Relaxed structures from a DFT study of the aqueous cleavage of the Si-O bond of Si(OSiH3)(OH)2-OSiH3 (a cluster model of SiO2) by water (helped by NH4⁺); 3 further explicit waters

They can include metastable forms and fragments. Learned potentials proposed many of the starting structures.

The reactants' complex (20 H, 1 N, 8 O and 3 Si atoms, charge +1, singlet), relaxed in B3LYP-D4 in a continuum of water:
32
pbc="F F F"
O -1.477 -0.078 -0.231
Si -0.386 -0.817 -1.204
O 1.148 -0.567 -0.684
O -0.616 -2.418 -1.221
Si -0.31 -3.896 -0.557
O -0.603 -0.213 -2.689
Si -0.845 1.095 -3.664
O -1.429 -1.063 2.248
N 0.765 1.785 2.652
O 1.314 -0.926 2.051
O 1.827 2.013 -0.784
O -0.654 2.506 0.308
H -1.544 -0.432 0.703
H 1.483 0.375 -0.737
H 1.132 -4.014 -0.236
H -1.11 -4.057 0.68
H -0.696 -4.927 -1.546
H 0.403 1.891 -3.743
H -1.213 0.596 -5.007
H -1.936 1.936 -3.115
H -0.452 -1.156 2.326
H -1.776 -1.967 2.277
H 0.199 2.121 1.84
H 1.602 2.369 2.751
H 0.209 1.852 3.511
H 1.045 0.791 2.494
H 1.416 -0.909 1.071
H 2.033 -1.475 2.397
H 1.925 2.313 -1.701
H 0.966 2.382 -0.48
H -1.121 1.669 0.082
H -1.299 3.222 0.208

The products' complex (20 H, 1 N, 8 O and 3 Si atoms, charge +1, singlet), relaxed in B3LYP-D4 in a continuum of water:
32
pbc="F F F"
O -1.356 -0.935 3.376
Si -0.407 -0.553 2.098
O 0.349 0.795 2.584
O 0.632 -1.748 1.748
Si 1.056 -3.116 0.938
O -0.075 -0.439 -1.644
Si -0.636 -1.339 -2.923
O -2.648 1.978 0.48
N -0.235 2.436 -1.051
O 2.57 0.063 -0.981
O 1.904 1.996 0.767
O -1.283 -0.334 0.723
H -0.554 -0.477 -0.77
H 0.957 1.259 1.949
H -0.046 -3.537 0.041
H 2.273 -2.84 0.14
H 1.339 -4.185 1.924
H -0.522 -2.791 -2.642
H 0.213 -0.978 -4.079
H -2.056 -1.01 -3.205
H -3.515 1.956 0.045
H -2.791 2.459 1.311
H -1.137 2.448 -0.537
H -0.194 3.213 -1.718
H -0.159 1.53 -1.546
H 0.554 2.494 -0.374
H 2.959 -0.749 -0.623
H 2.287 1.288 0.181
H 2.642 2.558 1.046
H -1.913 -1.725 3.323
H -1.862 0.47 0.666
H 1.654 -0.187 -1.247

An intermediate (20 H, 1 N, 8 O and 3 Si atoms, charge +1, singlet), relaxed in B3LYP-D4 in a continuum of water:
32
pbc="F F F"
O 0.731 -1.614 1.024
Si -0.672 -1.412 0.088
O -1.27 0.16 -0.122
O -1.686 -1.634 1.492
Si -2.861 -0.785 2.232
O 0.396 -1.173 -1.362
Si 0.607 -2.169 -2.661
O 0.626 3.071 -1.44
N 0.039 2.227 1.293
O 2.387 0.5 1.253
O -1.344 -2.727 -0.708
O 1.945 0.811 -1.258
H 0.495 -1.826 1.94
H -1.02 0.558 -0.969
H -2.368 0.515 2.764
H -3.363 -1.586 3.38
H -4.013 -0.504 1.333
H -0.604 -2.259 -3.513
H 1.693 -1.557 -3.472
H 1.037 -3.532 -2.267
H 1.15 3.812 -1.788
H -0.17 3.037 -1.996
H -0.396 2.737 2.067
H 1.281 0.004 -1.341
H 0.93 1.795 1.593
H -0.586 1.47 0.941
H 1.87 -0.35 1.256
H 3.267 0.298 1.605
H 0.232 2.857 0.497
H -2.024 -3.178 -0.189
H 2.258 0.781 -0.288
H 1.432 1.673 -1.382

An intermediate (20 H, 1 N, 8 O and 3 Si atoms, charge +1, singlet), relaxed in B3LYP-D4 in a continuum of water:
32
pbc="F F F"
O 0.42 -1.075 1.665
Si -0.812 -1.017 0.526
O -0.931 0.372 -0.376
O -2.039 -0.603 1.63
Si -3.174 0.56 1.796
O 0.629 -1.616 -0.743
Si 0.614 -3.004 -1.693
O 0.463 1.091 -2.65
N 0.288 2.697 0.698
O 2.327 0.919 1.471
O -1.498 -2.434 -0.01
O 2.532 0.048 -1.122
H 0.077 -0.92 2.558
H -0.442 0.467 -1.225
H -3.983 0.248 3
H -4.079 0.618 0.618
H -2.558 1.902 1.976
H -0.515 -2.983 -2.645
H 1.89 -2.952 -2.447
H 0.59 -4.218 -0.852
H 0.385 0.582 -3.473
H 0.239 2.003 -2.895
H 1.137 2.235 1.09
H 1.432 -0.982 -0.863
H 0.556 3.357 -0.04
H -0.314 1.944 0.299
H 1.735 0.15 1.654
H 3.01 0.912 2.158
H -0.217 3.199 1.436
H -2.359 -2.634 0.384
H 2.608 0.486 -0.243
H 1.988 0.645 -1.679

An intermediate (20 H, 1 N, 8 O and 3 Si atoms, charge +1, singlet), relaxed in B3LYP-D4 in a continuum of water:
32
pbc="F F F"
O -0.524 -1.098 0.986
Si 0.765 -0.383 0.194
O 0.558 1.096 -0.525
O 2.272 -0.926 0.574
Si 3.706 -0.519 1.264
O 0.617 -1.323 -1.243
Si 1.683 -2.363 -1.95
O -1.709 -0.77 -2.607
N -2.66 1.463 -1.21
O -0.949 2.601 2.039
O -2.662 0.564 1.47
O 0.897 0.753 1.841
H -0.887 -1.854 0.498
H 0.448 1.042 -1.485
H 3.613 -0.594 2.743
H 4.719 -1.489 0.787
H 4.107 0.852 0.866
H 2.954 -1.686 -2.307
H 1.039 -2.854 -3.193
H 1.98 -3.522 -1.073
H -1.469 -0.584 -3.527
H -0.859 -1.007 -2.164
H -1.983 2.232 -1.263
H -3.563 1.786 -1.573
H -2.764 1.163 -0.216
H -2.314 0.653 -1.782
H -1.014 2.981 2.928
H -1.716 1.985 1.955
H -3.396 0.173 1.966
H -1.96 -0.128 1.404
H 0.221 1.501 1.93
H 0.852 0.255 2.673
